Relaxed surfaces of SiGeS4 (P21/c)

Miller indices refer to the conventional cell with roughly a = 6.2 Å, b = 16.6 Å, c = 6.0 Å, beta = 100.8°. A slab's termination, or an adsorbate's site, needn't be the most stable one. Unless it was free, the lattice is the bulk crystal's, which may come from another functional.

A (100) slab (8 Ge, 32 S and 8 Si atoms), relaxed in r2SCAN:
48
Lattice="6.0681 0 0 0 16.7625 0 0 0 25.8567" pbc="T T F"
S 4.061 1.307 7.045
S 1.148 3.261 6.994
S 4.182 5.12 6.994
S 1.026 7.074 7.045
Ge 3.244 3.256 7.748
Ge 0.21 5.125 7.748
Si 4.393 1.031 9.14
Si 1.358 7.351 9.14
S 0.347 0.674 9.723
S 3.381 7.708 9.723
S 3.293 11.33 9.838
S 0.259 13.813 9.838
S 3.62 2.88 9.909
S 0.586 5.501 9.909
S 0.487 9.134 9.922
S 3.521 16.01 9.922
Si 2.501 9.472 10.546
Si 5.535 15.672 10.546
Ge 3.636 11.653 12.014
Ge 0.602 13.491 12.014
S 2.807 9.686 12.654
S 5.841 15.458 12.654
S 5.726 11.634 12.782
S 2.692 13.51 12.782
S 0.132 3.253 13.074
S 3.166 5.128 13.074
S 3.051 1.305 13.203
S 0.017 7.076 13.203
Ge 2.222 3.272 13.843
Ge 5.256 5.109 13.843
Si 3.357 1.09 15.311
Si 0.323 7.291 15.311
S 5.371 0.753 15.935
S 2.337 7.628 15.935
S 2.238 11.261 15.948
S 5.272 13.883 15.948
S 2.565 2.949 16.019
S 5.599 5.432 16.019
S 5.511 9.055 16.134
S 2.477 16.089 16.134
Si 1.465 9.412 16.717
Si 4.499 15.732 16.717
Ge 2.614 11.637 18.108
Ge 5.648 13.506 18.108
S 1.797 9.689 18.812
S 4.831 15.455 18.812
S 4.71 11.642 18.863
S 1.676 13.502 18.863
